Relaxed surfaces of CdCa3O4 (Pm-3m)

Miller indices refer to the conventional cell with roughly a = 4.8 Å. A slab's termination, or an adsorbate's site, needn't be the most stable one. Unless it was free, the lattice is the bulk crystal's, which may come from another functional.

A (100) slab (9 Ca, 3 Cd and 12 O atoms), relaxed in r2SCAN with the first 8 atoms held:
24
Lattice="4.7687 0 0 0 4.7687 0 0 0 26.9418" pbc="T T F"
Cd 0 0 12.279
O 2.384 0 12.279
O 0 2.384 12.279
Ca 2.384 2.384 12.279
O 0 0 14.663
Ca 2.384 0 14.663
Ca 0 2.384 14.663
O 2.384 2.384 14.663
O 2.384 0 7.538
O 0 2.384 7.538
Ca 2.384 2.384 7.463
Cd 0 0 7.584
O 0 0 9.918
Ca 2.384 0 9.891
Ca 0 2.384 9.891
O 2.384 2.384 9.857
Ca 2.384 2.384 17.037
Cd 0 0 17.063
O 2.384 0 17.053
O 0 2.384 17.053
O 0 0 19.405
Ca 2.384 0 19.383
Ca 0 2.384 19.383
O 2.384 2.384 19.375

A (110) slab (12 Ca, 4 Cd and 16 O atoms), relaxed in r2SCAN:
32
Lattice="4.7687 0 0 0 6.744 0 0 0 28.508" pbc="T T F"
O 0 1.758 7.673
Ca 2.384 1.785 7.677
Ca 0 0.071 9.212
O 2.384 0.132 9.217
Cd 0 3.266 9.269
O 2.384 3.289 9.282
O 0 4.995 10.732
Ca 2.384 5.058 10.735
O 0 1.604 10.975
Ca 2.384 1.667 10.961
Ca 0 3.381 12.564
O 2.384 3.382 12.575
Cd 0 6.72 12.586
O 2.384 6.706 12.573
O 0 5.085 14.216
Ca 2.384 5.053 14.225
O 0 1.713 14.292
Ca 2.384 1.681 14.283
Ca 0 0.009 15.944
O 2.384 0.01 15.933
Cd 0 3.348 15.922
O 2.384 3.334 15.935
O 0 4.976 17.533
Ca 2.384 5.039 17.547
O 0 1.623 17.776
Ca 2.384 1.686 17.773
Cd 0 6.638 19.239
O 2.384 6.661 19.226
Ca 0 3.443 19.295
O 2.384 3.504 19.291
O 0 5.13 20.835
Ca 2.384 5.157 20.831

A (310) slab (21 Ca, 7 Cd and 28 O atoms), relaxed in r2SCAN with the first 20 atoms held:
56
Lattice="4.7687 0 0 0 15.08 0 0 0 25.576" pbc="T T F"
Cd 0 1.508 11.28
O 2.384 1.508 11.28
Ca 0 9.048 11.28
O 2.384 9.048 11.28
O 0 6.786 12.034
Ca 2.384 6.786 12.034
O 0 14.326 12.034
Ca 2.384 14.326 12.034
Ca 0 4.524 12.788
O 2.384 4.524 12.788
Cd 0 12.064 12.788
O 2.384 12.064 12.788
O 0 2.262 13.542
Ca 2.384 2.262 13.542
O 0 9.802 13.542
Ca 2.384 9.802 13.542
Ca 0 0 14.296
O 2.384 0 14.296
Cd 0 7.54 14.296
O 2.384 7.54 14.296
Ca 2.384 12.449 7.517
O 0 12.49 7.556
O 2.384 2.835 8.319
Ca 0 2.872 8.297
O 2.384 10.438 8.359
Cd 0 10.453 8.37
Ca 2.384 8.248 8.996
O 0 8.279 9.046
O 0 0.784 9.105
Ca 2.384 0.771 9.106
Ca 0 13.549 9.644
O 2.384 13.521 9.601
Cd 0 6.127 9.838
O 2.384 6.117 9.823
O 0 3.887 10.362
Ca 2.384 3.859 10.372
O 0 11.313 10.589
Ca 2.384 11.289 10.566
O 0 5.294 15.023
Ca 2.384 5.28 15.011
Ca 2.384 12.735 15.172
O 0 12.774 15.163
O 2.384 10.469 15.726
Ca 0 10.477 15.764
O 2.384 3.037 15.92
Cd 0 3.035 15.969
O 0 0.772 16.478
Ca 2.384 0.758 16.511
O 0 8.311 16.521
Ca 2.384 8.3 16.502
Ca 0 6.107 17.223
O 2.384 6.074 17.231
Cd 0 13.775 17.206
O 2.384 13.732 17.265
O 0 3.999 18.025
Ca 2.384 4.006 18.022

A (210) slab (15 Ca, 5 Cd and 20 O atoms), relaxed in r2SCAN with the first 16 atoms held:
40
Lattice="4.7687 0 0 0 10.6632 0 0 0 24.6169" pbc="T T F"
O 0 4.265 10.709
Ca 2.384 4.265 10.709
Ca 0 9.597 10.709
O 2.384 9.597 10.709
Cd 0 2.133 11.775
O 2.384 2.133 11.775
O 0 7.464 11.775
Ca 2.384 7.464 11.775
O 0 0 12.842
Ca 2.384 0 12.842
Ca 0 5.332 12.842
O 2.384 5.332 12.842
O 0 3.199 13.908
Ca 2.384 3.199 13.908
Cd 0 8.531 13.908
O 2.384 8.531 13.908
O 0 5.194 7.559
Ca 2.384 5.18 7.556
Cd 0 10.485 7.635
O 2.384 10.527 7.578
Ca 0 3.236 8.629
O 2.384 3.27 8.648
Ca 2.384 8.546 8.622
O 0 8.542 8.654
O 0 1.068 9.544
Ca 2.384 1.108 9.531
Cd 0 6.387 9.491
O 2.384 6.389 9.532
Ca 0 1.075 15.1
O 2.384 1.105 15.128
O 0 6.346 15.122
Ca 2.384 6.367 15.108
Cd 0 4.236 15.968
O 2.384 4.244 15.957
O 0 9.542 15.964
Ca 2.384 9.555 15.96
O 2.384 7.627 17.033
O 0 2.343 17.068
Ca 2.384 2.401 17.088
Ca 0 7.595 17.057
